Relaxed surfaces of HfSnO4 (P2/c)

Miller indices refer to the conventional cell with roughly a = 4.8 Å, b = 5.7 Å, c = 5.2 Å, beta = 90.7°. A slab's termination, or an adsorbate's site, needn't be the most stable one. Unless it was free, the lattice is the bulk crystal's, which may come from another functional.

A (111) slab (6 Hf, 24 O and 6 Sn atoms), relaxed in r2SCAN:
36
Lattice="7.1908 0 0 3.3117 6.7303 0 0 0 23.5051" pbc="T T F"
O 3.45 6.127 7.573
O 5.66 3.909 7.914
O 7.881 5.866 7.882
O 2.409 3.473 8.429
Sn 7.54 4.035 8.497
Hf 5.937 0.38 8.56
O 7.519 1.931 8.641
Hf 4.099 4.728 8.757
Sn 2.264 1.529 9.124
O 4.298 1.575 9.38
O 5.408 6.315 9.586
O 9.788 6.024 10.09
O 7.367 4.273 10.507
O 4.561 4.085 10.767
O 2.252 2.129 11.061
Sn 4.318 2.2 11.436
Hf 5.923 5.538 11.43
O 6.326 1.713 11.633
O 4.177 0.123 11.872
Hf 7.891 3.028 12.075
Sn 9.496 6.366 12.069
O 4.371 6.437 12.444
O 9.254 4.481 12.738
O 6.448 4.293 12.998
O 4.026 2.542 13.415
O 1.215 2.251 13.919
O 6.204 0.261 14.125
Sn 1.048 0.307 14.381
Hf 2.525 3.837 14.748
Hf 4.566 1.455 14.945
O 6.295 6.635 14.864
Sn 6.274 4.531 15.008
O 4.215 5.093 15.076
O 5.933 2.7 15.623
O 8.154 4.657 15.591
O 3.173 2.439 15.932

A (111) slab with H added as an adsorbate (1 H, 6 Hf, 24 O and 6 Sn atoms, net moment 1 μB), relaxed in r2SCAN with the first 22 atoms held:
37
Lattice="7.1908 0 0 3.3117 6.7303 0 0 0 23.5051" pbc="T T F"
O 3.45 6.127 6.323
O 7.881 5.866 6.632
O 5.66 3.909 6.664
O 2.409 3.473 7.179
Sn 7.54 4.035 7.247
Hf 5.937 0.38 7.31
O 7.519 1.931 7.391
Hf 4.099 4.728 7.507
Sn 2.264 1.529 7.874
O 4.298 1.575 8.13
O 5.408 6.315 8.336
O 9.788 6.024 8.84
O 7.367 4.273 9.257
O 4.561 4.085 9.517
O 2.252 2.129 9.811
Sn 4.318 2.2 10.186
Hf 5.923 5.538 10.18
O 6.326 1.713 10.383
O 4.177 0.123 10.622
Hf 7.891 3.028 10.825
Sn 9.496 6.366 10.819
O 4.371 6.437 11.194
O 9.252 4.482 11.501
O 6.424 4.242 11.733
O 4.022 2.518 12.17
O 1.226 2.282 12.642
O 6.101 0.214 12.849
Sn 0.98 0.304 13.278
Hf 2.538 3.771 13.471
O 6.374 6.559 13.506
Hf 4.461 1.293 13.606
Sn 6.287 4.525 13.696
O 4.288 4.927 13.782
O 8.126 4.502 14.393
O 5.98 2.615 14.476
H 6.869 2.309 14.711
O 3.236 2.381 14.675

A (111) slab with H added as an adsorbate (1 H, 6 Hf, 24 O and 6 Sn atoms, net moment 1 μB), relaxed in r2SCAN with the first 22 atoms held:
37
Lattice="7.1908 0 0 3.3117 6.7303 0 0 0 23.5051" pbc="T T F"
O 3.45 6.127 6.323
O 7.881 5.866 6.632
O 5.66 3.909 6.664
O 2.409 3.473 7.179
Sn 7.54 4.035 7.247
Hf 5.937 0.38 7.31
O 7.519 1.931 7.391
Hf 4.099 4.728 7.507
Sn 2.264 1.529 7.874
O 4.298 1.575 8.13
O 5.408 6.315 8.336
O 9.788 6.024 8.84
O 7.367 4.273 9.257
O 4.561 4.085 9.517
O 2.252 2.129 9.811
Sn 4.318 2.2 10.186
Hf 5.923 5.538 10.18
O 6.326 1.713 10.383
O 4.177 0.123 10.622
Hf 7.891 3.028 10.825
Sn 9.496 6.366 10.819
O 4.371 6.437 11.194
O 9.276 4.477 11.465
O 6.455 4.264 11.746
O 4.018 2.488 12.183
O 1.289 2.292 12.629
O 6.113 0.158 12.829
Sn 1.035 0.321 13.317
Hf 2.511 3.851 13.382
Hf 4.618 1.297 13.589
O 6.4 6.543 13.628
Sn 6.276 4.447 13.749
O 4.242 4.924 13.805
O 5.861 2.608 14.4
O 8.173 4.548 14.354
O 3.14 2.36 14.783
H 3.5 2.764 15.579

A (111) slab with H added as an adsorbate (1 H, 6 Hf, 24 O and 6 Sn atoms, net moment 1 μB), relaxed in HSE06+D4 with the first 22 atoms held:
37
Lattice="7.1908 0 0 3.3117 6.7303 0 0 0 23.5051" pbc="T T F"
O 3.45 6.127 6.323
O 7.881 5.866 6.632
O 5.66 3.909 6.664
O 2.409 3.473 7.179
Sn 7.54 4.035 7.247
Hf 5.937 0.38 7.31
O 7.519 1.931 7.391
Hf 4.099 4.728 7.507
Sn 2.264 1.529 7.874
O 4.298 1.575 8.13
O 5.408 6.315 8.336
O 9.788 6.024 8.84
O 7.367 4.273 9.257
O 4.561 4.085 9.517
O 2.252 2.129 9.811
Sn 4.318 2.2 10.186
Hf 5.923 5.538 10.18
O 6.326 1.713 10.383
O 4.177 0.123 10.622
Hf 7.891 3.028 10.825
Sn 9.496 6.366 10.819
O 4.371 6.437 11.194
O 9.249 4.488 11.493
O 6.427 4.24 11.721
O 4.023 2.52 12.154
O 1.233 2.281 12.632
O 6.109 0.217 12.833
Sn 0.986 0.303 13.249
Hf 2.542 3.768 13.452
O 6.37 6.557 13.48
Hf 4.462 1.288 13.582
Sn 6.284 4.531 13.672
O 4.293 4.931 13.764
O 5.978 2.625 14.437
O 8.121 4.5 14.356
O 3.244 2.377 14.649
H 6.865 2.317 14.659

A (111) slab (6 Hf, 24 O and 6 Sn atoms), relaxed in HSE06+D4 with the first 22 atoms held:
36
Lattice="7.1908 0 0 3.3117 6.7303 0 0 0 23.5051" pbc="T T F"
O 3.45 6.127 6.323
O 7.881 5.866 6.632
O 5.66 3.909 6.664
O 2.409 3.473 7.179
Sn 7.54 4.035 7.247
Hf 5.937 0.38 7.31
O 7.519 1.931 7.391
Hf 4.099 4.728 7.507
Sn 2.264 1.529 7.874
O 4.298 1.575 8.13
O 5.408 6.315 8.336
O 9.788 6.024 8.84
O 7.367 4.273 9.257
O 4.561 4.085 9.517
O 2.252 2.129 9.811
Sn 4.318 2.2 10.186
Hf 5.923 5.538 10.18
O 6.326 1.713 10.383
O 4.177 0.123 10.622
Hf 7.891 3.028 10.825
Sn 9.496 6.366 10.819
O 4.371 6.437 11.194
O 9.249 4.487 11.483
O 6.45 4.292 11.737
O 4.021 2.544 12.15
O 1.219 2.247 12.66
O 6.214 0.268 12.862
Sn 1.051 0.308 13.111
Hf 2.527 3.84 13.48
O 6.288 6.636 13.593
Hf 4.566 1.458 13.677
Sn 6.273 4.538 13.732
O 4.218 5.101 13.802
O 5.924 2.715 14.34
O 8.148 4.659 14.308
O 3.177 2.439 14.659

A (111) slab with H added as an adsorbate (1 H, 6 Hf, 24 O and 6 Sn atoms, net moment 1 μB), relaxed in HSE06+D4 with the first 22 atoms held:
37
Lattice="7.1908 0 0 3.3117 6.7303 0 0 0 23.5051" pbc="T T F"
O 3.45 6.127 6.323
O 7.881 5.866 6.632
O 5.66 3.909 6.664
O 2.409 3.473 7.179
Sn 7.54 4.035 7.247
Hf 5.937 0.38 7.31
O 7.519 1.931 7.391
Hf 4.099 4.728 7.507
Sn 2.264 1.529 7.874
O 4.298 1.575 8.13
O 5.408 6.315 8.336
O 9.788 6.024 8.84
O 7.367 4.273 9.257
O 4.561 4.085 9.517
O 2.252 2.129 9.811
Sn 4.318 2.2 10.186
Hf 5.923 5.538 10.18
O 6.326 1.713 10.383
O 4.177 0.123 10.622
Hf 7.891 3.028 10.825
Sn 9.496 6.366 10.819
O 4.371 6.437 11.194
O 9.27 4.483 11.462
O 6.456 4.262 11.736
O 4.014 2.489 12.17
O 1.297 2.291 12.619
O 6.119 0.167 12.815
Sn 1.046 0.315 13.283
Hf 2.515 3.849 13.369
Hf 4.621 1.297 13.569
O 6.4 6.541 13.607
Sn 6.276 4.449 13.724
O 4.25 4.927 13.781
O 8.166 4.542 14.326
O 5.854 2.618 14.368
O 3.15 2.361 14.77
H 3.52 2.755 15.563
